Relaxed structures: amorphous W75Ti15Hf10

A learned potential made each cell by melting and quenching, and DFT then relaxed it at 0 K.

A cell of the glass, with its volume free (10 Hf, 15 Ti and 75 W atoms), relaxed in r2SCAN:
100
Lattice="11.9266 0 0 0 11.9266 0 0 0 11.9266" pbc="T T T"
W 4.5 1.158 0.112
Hf 0.051 3.499 0.315
W 9.242 4.337 0.47
W 6.819 5.22 0.611
Ti 4.248 5.639 0.584
W 1.63 5.851 0.713
W 10.117 8.87 1.141
W 5.93 7.792 1.171
W 0.848 8.26 1.359
W 5.039 10.374 1.423
W 5.22 3.279 1.506
W 7.598 9.845 1.553
W 2.395 11.044 1.598
Ti 7.127 1.23 1.708
W 2.522 2.292 1.741
W 0.213 0.945 1.793
W 9.508 11.706 1.95
W 8.41 7.064 2.135
W 3.528 7.914 2.167
W 10.035 2.563 2.318
Hf 10.8 5.547 2.428
W 4.377 0.691 2.823
Ti 11.641 10.496 2.767
W 8.022 4.149 2.958
Ti 3.249 4.848 2.972
W 0.672 3.369 3.338
W 5.945 5.713 3.395
W 1.257 6.538 3.515
W 10.975 8.03 3.743
W 1.717 9.302 3.822
Ti 6.506 8.472 3.911
W 4.132 10.054 3.884
Hf 6.837 11.422 3.918
W 9.098 9.77 3.969
W 1.704 0.217 4.204
Hf 5.939 2.529 4.216
W 10.943 0.952 4.399
W 8.523 1.683 4.422
W 8.579 6.41 4.596
W 3.817 7.091 4.577
Hf 3.125 2.665 4.749
Ti 10.246 3.992 4.875
W 4.563 0.173 5.542
Ti 11.443 9.971 5.475
W 1.771 5.176 5.638
W 4.616 4.79 5.705
W 7.353 4.036 5.811
W 0.605 2.729 5.982
Ti 11.106 6.666 5.998
Ti 1.577 8.041 6.041
W 6.334 6.973 6.176
W 4.301 9.128 6.267
W 6.811 9.86 6.325
W 9.043 8.452 6.396
W 9.289 11.436 6.404
W 2.144 10.611 6.459
W 7.17 0.877 6.731
W 11.921 0.265 6.792
Ti 9.808 2.367 7.001
W 2.539 1.244 7.092
Ti 8.788 5.423 7.221
W 3.647 6.671 7.307
Hf 5.059 2.457 7.384
W 11.499 4.512 7.569
Ti 2.677 4.038 8.065
W 1.131 6.628 8.063
W 11.83 9.208 8.122
Ti 4.645 11.333 8.15
W 5.832 5.345 8.174
W 7.425 3.253 8.57
W 7.705 7.709 8.581
W 5.19 8.531 8.739
W 2.596 8.94 8.722
Hf 7.777 10.508 8.774
W 10.407 6.677 8.882
W 1.625 11.457 9.022
Hf 0.442 2.33 9.148
W 8.769 1.244 9.192
Hf 10.77 11.619 9.245
W 3.44 1.58 9.596
W 9.979 3.81 9.788
W 6.188 0.852 9.915
W 3.276 6.163 9.966
W 9.937 8.938 9.979
W 0.682 5.122 10.054
W 8.005 5.383 10.055
W 5.241 3.801 10.358
W 5.791 6.803 10.563
W 0.714 7.837 10.572
Ti 3.58 10.859 10.775
W 6.083 9.832 10.941
W 2.704 3.573 11.199
W 8.753 11.085 11.338
W 1.521 0.897 11.381
Ti 7.517 2.605 11.355
W 10.683 6.369 11.549
W 8.136 7.886 11.48
W 3.39 8.26 11.524
W 10.256 1.438 11.62
Hf 0.001 10.514 11.704

A cell of the glass, with its volume free (10 Hf, 15 Ti and 75 W atoms), relaxed in r2SCAN:
100
Lattice="11.955 0 0 0 11.955 0 0 0 11.955" pbc="T T T"
W 4.329 7.304 0.001
W 7.804 10.407 0.141
W 4.157 4.73 0.265
W 7.196 5.529 0.267
W 9.006 7.809 0.472
W 10.313 10.089 0.711
Hf 1.467 6.692 0.782
Ti 10.386 5.335 0.92
Hf 1.28 9.836 0.928
W 6.284 0.963 1.033
W 3.727 2.19 1.128
Hf 1.22 3.484 1.116
Hf 11.5 0.571 1.254
W 6.484 8.338 1.305
Ti 3.752 11.38 1.376
W 8.199 3.196 1.889
W 10.689 2.933 2.339
W 5.726 3.707 2.262
W 3.774 8.59 2.311
W 6.116 10.752 2.286
W 8.879 0.183 2.439
W 7.992 6.444 2.583
Hf 10.829 7.679 2.614
W 2.01 0.532 2.675
W 2.949 5.461 2.719
W 5.356 6.291 2.653
Ti 0.348 5.167 3.189
W 8.703 9.47 3.219
W 11.384 10.486 3.205
Ti 4.555 1.397 3.619
W 1.308 7.616 3.695
W 9.71 4.936 3.782
Ti 2.023 2.989 3.964
W 6.28 8.717 3.967
Ti 11.707 1.095 4.201
W 1.71 10.075 4.347
W 4.264 10.615 4.268
Ti 8.886 2 4.425
W 7.242 4.564 4.45
Ti 6.981 11.511 4.575
W 4.457 4.759 4.792
W 3.694 7.706 4.79
W 8.871 7.289 4.924
W 9.67 11.395 5.113
W 2.52 0.502 5.304
W 6.262 2.353 5.338
W 11.169 3.606 5.371
W 11.359 6.35 5.544
W 10.939 9.155 5.497
W 1.882 5.236 5.594
W 6.259 6.783 5.597
W 4.969 0.293 6.321
Ti 8.177 9.408 6.267
W 1.038 2.286 6.548
W 3.771 2.949 6.468
W 1.185 8.039 6.469
W 0.407 11.325 6.538
W 5.632 9.453 6.563
W 10.382 1.339 6.783
Ti 8.875 5.512 6.819
W 8.285 2.928 6.862
W 6.036 4.611 7.115
Hf 3.003 9.968 7.085
W 7.577 0.075 7.216
Hf 3.723 6.53 7.409
W 10.214 7.85 7.725
W 7.024 7.312 8.07
W 9.886 10.996 8.077
W 2.978 1.077 8.216
W 1.764 4.144 8.172
W 6.023 1.952 8.348
Hf 10.792 3.791 8.419
W 0.41 6.457 8.478
W 0.168 9.609 8.586
W 4.979 11.196 8.745
W 0.285 0.906 8.8
W 7.235 9.895 9.015
W 4.314 3.735 9.132
W 7.652 4.227 9.103
W 9.108 1.62 9.337
W 4.659 8.471 9.255
W 2.358 10.846 9.833
W 5.645 5.83 9.912
W 2.154 8.263 9.931
Hf 9.391 6.252 9.969
W 9.456 9.201 10
Ti 2.734 5.779 10.139
W 7.028 0.212 10.243
W 2.187 3.065 10.54
W 0.036 5.089 10.633
W 11.387 11.293 10.621
Ti 4.346 1.059 10.667
Ti 6.926 7.905 10.743
W 11.517 2.29 10.929
Ti 11.547 8.002 10.959
Hf 6.42 2.937 11.224
W 9.266 3.675 11.189
Ti 5.118 10.104 11.401
W 1.847 0.668 11.659
W 9.007 1.044 11.929

A cell of the glass, with its volume free (10 Hf, 15 Ti and 75 W atoms), relaxed in r2SCAN:
100
Lattice="11.9374 0 0 0 11.9374 0 0 0 11.9374" pbc="T T T"
W 5.357 11.839 0.044
W 9.995 11.445 0.211
Hf 9.418 8.329 0.29
Ti 10.991 2.26 0.442
W 10.769 5.296 0.457
W 4.741 6.014 0.564
W 7.724 0.771 0.679
W 3.488 1.612 1.021
W 0.803 0.026 1.072
W 0.198 7.517 1.114
W 6.891 9.883 1.239
Ti 7.964 5.622 1.307
Hf 5.914 3.294 1.57
Ti 4.286 9.644 1.789
W 2.952 4.169 1.861
W 1.776 9.512 1.917
W 2.784 6.914 2.112
W 5.941 7.415 2.283
Ti 10.888 9.705 2.336
W 0.563 5.178 2.517
W 10.382 0.691 2.639
W 0.981 2.092 2.667
Ti 5.935 0.53 2.808
W 10.191 6.643 2.831
W 8.239 2.185 2.943
Ti 10.251 3.775 2.916
W 3.165 11.888 2.921
W 8.438 10.883 3.047
W 8.098 8.114 3.255
W 3.731 2.489 3.677
W 0.532 11.264 3.719
W 7.876 5.124 3.891
Ti 4.971 5.22 3.875
W 5.81 9.931 3.921
Hf 0.764 7.856 4.115
W 3.898 7.841 4.295
W 6.224 2.773 4.599
W 2.416 5.647 4.698
W 0.917 3.572 4.781
W 10.131 8.693 4.799
W 2.869 10.207 4.842
W 10.852 1.857 4.91
Ti 7.697 0.526 5.156
W 10.944 5.495 5.151
W 6.312 7.3 5.244
W 10.069 11.321 5.201
Hf 1.857 1.029 5.529
Hf 4.87 0.297 5.712
W 8.808 3.387 5.727
W 7.649 9.557 5.665
W 8.752 6.834 5.972
W 0.49 10.037 6.119
Ti 3.759 3.548 6.162
Ti 6.701 4.745 6.343
W 4.817 9.405 6.556
W 2.226 8.239 6.661
W 1.119 5.086 7.043
Hf 4.243 6.356 7.068
W 11.549 7.407 7.133
W 11.062 3.082 7.195
W 10.079 9.611 7.298
W 9.293 1.051 7.437
W 6.736 1.888 7.444
Ti 11.713 0.137 7.652
Ti 7.724 10.888 7.811
W 9.894 5.547 7.908
Hf 2.575 11.249 7.851
W 4.005 1.775 7.98
W 1.299 2.221 8.369
Ti 7.106 6.063 8.547
W 5.4 4.01 8.579
W 6.266 8.555 8.596
W 8.435 3.472 8.892
W 3.597 8.814 8.918
W 2.698 4.289 9.031
W 1.774 6.799 8.987
W 0.759 9.434 9.005
W 8.911 8.09 9.052
Hf 5.303 11.363 9.109
Hf 11.601 4.376 9.74
W 10.079 10.677 9.671
W 10.536 1.709 9.755
W 4.488 6.353 9.922
W 8.061 0.691 9.959
W 0.626 0.205 10.288
W 3.267 1.245 10.284
W 11.422 7.373 10.252
W 5.985 2.11 10.518
W 9.052 5.757 10.541
W 7.562 10.073 10.605
W 6.612 4.686 10.956
Ti 6.962 7.381 11.133
Ti 2.867 10.706 11.109
W 4.02 3.749 11.24
W 5.039 9.068 11.155
W 2.433 8.152 11.437
W 1.364 2.789 11.487
Hf 1.757 5.556 11.602
W 0.084 9.799 11.619
W 8.691 3.245 11.692

A cell of the glass, with its volume free (10 Hf, 15 Ti and 75 W atoms), relaxed in r2SCAN:
100
Lattice="11.9378 0 0 0 11.9378 0 0 0 11.9378" pbc="T T T"
W 7.534 7.492 0.021
W 3.551 5.644 0.079
W 11.163 11.214 0.312
Ti 1.304 1.815 0.752
W 8.443 11.761 0.82
Ti 10.463 1.661 0.899
W 7.882 4.997 1.031
W 4.143 10.431 1.099
Ti 5.03 7.575 1.274
W 6.894 9.758 1.295
W 9.598 9.081 1.417
W 3.844 1.055 1.544
W 3.273 3.573 1.634
Hf 10.592 6.448 1.623
W 0.672 4.195 1.717
W 6.698 2.348 1.89
W 0.502 8.848 1.905
W 2.257 6.329 2.197
Ti 9.853 3.822 2.415
W 1.413 11.531 2.418
W 5.29 4.929 2.545
W 2.939 8.943 2.867
W 6.046 11.898 2.887
W 8.917 1.27 2.965
Hf 7.491 7.23 3.049
W 10.81 11.14 2.957
W 11.568 1.88 3.411
W 2.163 2.146 3.531
W 5.542 9.442 3.568
W 8.35 10.413 3.562
W 7.662 3.852 3.808
W 10.669 8.362 3.827
W 4.883 2.392 3.995
W 4.551 6.96 3.98
W 3.376 11.469 4.053
Hf 11.916 4.989 4.221
W 3.094 4.534 4.58
W 1.894 7.112 4.713
W 1.036 9.663 4.749
W 7.34 1.225 4.893
W 9.891 2.669 5.212
W 6.061 5.142 5.195
Hf 9.028 5.887 5.178
W 0.68 0.328 5.309
W 9.687 11.798 5.544
Hf 4.027 9.019 5.729
Ti 5.209 0.036 5.833
W 7.172 10.294 5.917
W 3.114 1.574 5.958
W 6.556 7.664 5.952
W 0.811 2.829 6.088
Ti 9.175 8.774 6.118
W 11.338 7.285 6.237
W 5.435 2.955 6.654
W 8.081 3.581 6.805
W 1.374 5.372 6.791
W 10.749 4.495 6.927
Hf 4.058 6.107 6.914
Ti 11.645 10.383 6.992
W 1.66 8.071 7.248
Hf 2.688 10.858 7.164
Ti 7.716 1.029 7.508
W 10.709 1.291 7.661
W 6.705 5.476 7.835
W 2.92 3.443 7.875
W 9.215 6.283 8.024
Ti 5.643 10.491 8.007
W 9.041 10.757 8.071
W 4.61 1.08 8.342
Ti 1.461 0.97 8.472
Ti 4.023 8.538 8.708
W 10.528 8.645 8.681
W 0.418 3.635 8.79
Hf 7.433 8.232 8.834
W 11.762 6.224 9.033
W 9.368 3.458 9.134
Ti 6.65 2.677 9.387
W 4.641 4.425 9.421
W 2.509 6.285 9.379
W 1.515 9.413 9.476
W 11.389 11.064 9.594
Ti 7.011 11.531 9.949
W 3.842 11.037 10.029
W 9.298 0.768 10.173
W 7.598 5.209 10.302
W 5.242 6.768 10.339
W 11.766 1.622 10.442
Hf 3.406 1.884 10.661
W 9.695 6.886 10.738
W 8.992 9.795 10.838
Ti 1.837 4.079 10.893
W 5.675 9.313 10.923
W 11.631 8.759 11.345
Hf 10.754 4.295 11.405
W 1.709 11.197 11.527
W 0.852 6.501 11.631
W 2.89 8.429 11.565
W 8.23 2.691 11.713
Ti 5.568 3.724 11.815
W 5.813 0.595 11.898

A cell of the glass, with its volume free (10 Hf, 15 Ti and 75 W atoms), relaxed in r2SCAN:
100
Lattice="11.9477 0 0 0 11.9477 0 0 0 11.9477" pbc="T T T"
Ti 5.135 11.041 0.128
W 0.177 7.628 0.167
W 7.091 8.829 0.412
Ti 2.13 9.647 0.448
W 6.209 3.694 0.468
Hf 11.155 10.474 0.619
W 2.901 0.486 0.713
W 1.21 4.789 0.736
W 8.121 11.31 0.779
Ti 0.76 1.757 1.247
W 8.148 2.159 1.427
W 3.451 3.216 1.43
W 9.647 7.607 1.465
W 5.525 1.1 1.573
W 4.476 8.491 1.595
Hf 10.643 3.434 1.713
W 8.175 4.921 2.047
W 4.978 5.61 2.064
Ti 1.989 6.991 2.48
W 7.036 7.313 2.474
W 10.344 0.556 2.555
W 11.217 5.943 2.679
W 6.214 10.321 2.745
W 3.621 10.758 2.767
W 1.081 11.39 2.803
W 5.982 3.085 3.148
Hf 9.051 9.873 3.118
W 1.097 4.04 3.241
W 7.801 0.653 3.396
W 2.905 1.754 3.369
Ti 11.551 8.384 3.689
W 3.568 4.563 3.89
W 8.919 3.261 4.011
W 4.194 7.411 4.142
W 0.18 1.71 4.162
W 9.126 6.743 4.232
Hf 5.198 0.584 4.321
W 1.963 9.286 4.535
Hf 6.492 5.357 4.713
Ti 6.881 8.505 4.762
W 1.389 6.299 4.994
W 11.789 10.943 5.12
W 2.478 0.178 5.338
W 7.382 11.128 5.391
Ti 4.456 10.002 5.488
Hf 9.735 1.001 5.622
W 7.202 2.253 5.807
Ti 11.376 3.851 5.768
W 4.628 2.834 5.919
W 2.055 3.281 5.946
Ti 9.47 9.293 5.861
W 3.81 5.481 6.305
W 8.824 4.268 6.604
W 10.511 6.442 6.568
W 5.399 7.522 6.744
W 2.78 8.002 6.749
W 7.958 7.032 6.776
W 5.413 0.19 6.895
Ti 0.342 1.177 6.857
Ti 0.141 8.521 6.855
W 6.854 9.591 7.43
W 6.294 4.898 7.474
W 1.314 5.778 7.549
W 1.64 10.578 7.527
W 10.844 11.062 7.622
W 8.182 11.846 8.013
Hf 3.069 1.09 8.154
W 4.199 9.671 8.201
Ti 6.369 2.296 8.433
W 0.947 3.133 8.412
W 9.414 8.822 8.386
W 9.923 1.936 8.516
Ti 3.716 3.785 8.549
W 10.794 4.485 8.703
Ti 8.786 5.963 9.083
Hf 4.016 6.544 9.068
W 11.358 7.082 9.235
W 5.46 11.647 9.35
W 6.722 7.585 9.463
W 1.944 8.205 9.526
W 11.895 9.653 9.796
Hf 0.389 0.513 9.894
W 6.17 4.591 10.002
W 1.346 5.348 10.141
W 9.697 11.268 10.136
W 7.338 10.118 10.171
W 2.863 11.135 10.29
W 4.499 8.992 10.708
W 7.342 1.043 10.793
W 4.728 1.936 10.828
W 2.238 2.5 10.79
Hf 8.787 3.526 10.838
W 11.649 3.176 10.924
Ti 9.466 8.441 10.905
W 3.768 4.616 11.279
W 10.557 5.672 11.586
W 7.966 6.155 11.717
W 5.503 6.646 11.734
W 10.141 1.258 11.832
W 2.843 7.04 11.877

A cell of the glass, with its volume free (10 Hf, 15 Ti and 75 W atoms), relaxed in r2SCAN:
100
Lattice="11.9172 0 0 0 11.9172 0 0 0 11.9172" pbc="T T T"
W 4.4 0.507 0.404
Hf 11.22 5.443 0.446
W 3.289 8.125 0.498
W 0.41 10.214 0.514
W 0.36 2.625 0.592
W 9.136 10.75 0.647
W 7.912 3.333 0.657
Ti 10.308 8.169 0.742
Ti 5.813 9.9 0.697
W 1.875 0.508 1.1
W 5.872 7.245 1.122
Ti 8.427 6.053 1.183
W 5.888 4.703 1.595
W 3.159 3.123 1.654
W 11.03 0.286 1.9
W 3.462 10.325 2.037
W 8.341 1.197 2.088
W 5.858 2.081 2.134
W 10.268 3.365 2.088
Hf 1.037 7.822 2.175
W 8.042 8.709 2.383
Hf 3.624 6.145 2.455
W 0.954 4.492 2.633
W 6.06 11.39 2.761
W 10.743 9.63 2.862
Ti 0.673 1.767 3.35
Hf 10.287 6.55 3.274
W 3.639 1.036 3.415
W 5.471 8.686 3.442
W 7.959 3.832 3.531
W 1.408 10.782 3.513
W 8.729 11.188 3.648
W 6.866 6.316 3.668
Hf 4.762 3.814 4.073
Ti 9.841 1.642 4.169
W 2.986 8.57 4.409
Ti 1.815 5.949 4.63
W 11.045 4.075 4.727
Ti 6.733 1.31 4.752
W 2.087 3.129 4.893
W 11.276 11.402 5.044
Hf 0.24 8.573 5.103
W 4.18 11.035 5.094
Hf 9.186 8.806 5.216
W 6.693 10.154 5.176
W 4.608 6.64 5.297
W 8.79 5.725 5.579
W 1.941 0.587 5.702
W 8.847 3.055 6.083
W 6.306 4.374 6.144
Ti 11.314 6.403 6.194
W 11.6 2.11 6.332
W 8.861 0.13 6.392
W 4.419 1.782 6.357
W 6.922 7.352 6.402
W 3.55 4.518 6.572
W 1.856 9.977 6.623
Ti 2.361 7.121 6.927
Ti 0.92 4.453 7.045
Hf 4.743 9.035 7.307
W 5.975 11.615 7.311
W 6.913 2.054 7.493
Ti 10.601 10.267 7.639
W 7.877 9.856 7.704
W 10.353 4.469 7.783
W 9.421 7.489 7.765
Ti 0.388 0.34 7.958
W 2.5 2.297 8.007
W 3.286 11.487 8.035
Ti 7.79 4.894 8.164
W 4.984 6.26 8.219
W 0.08 8.138 8.228
W 9.649 1.885 8.542
W 5.009 3.716 8.869
W 7.229 7.789 9.023
W 2.539 5.012 9.108
W 0.059 5.864 9.362
W 4.929 1.119 9.49
W 2.712 7.716 9.501
W 1.022 10.127 9.485
W 8.587 11.625 9.625
Hf 0.251 2.913 9.651
W 5.94 10.628 9.92
W 7.499 2.557 9.964
W 10.203 9.431 10.21
W 1.968 0.543 10.341
W 9.643 6.76 10.28
W 5.17 8.099 10.484
W 11.247 11.909 10.545
W 9.562 4.099 10.551
Hf 6.854 5.524 10.75
W 3.433 10.271 10.829
W 2.86 2.896 10.899
Ti 0.674 7.88 11.134
Ti 4.171 5.573 11.272
W 5.389 2.994 11.513
W 7.801 8.443 11.539
W 9.714 1.672 11.596
W 6.961 0.516 11.768
W 1.825 5.318 11.774
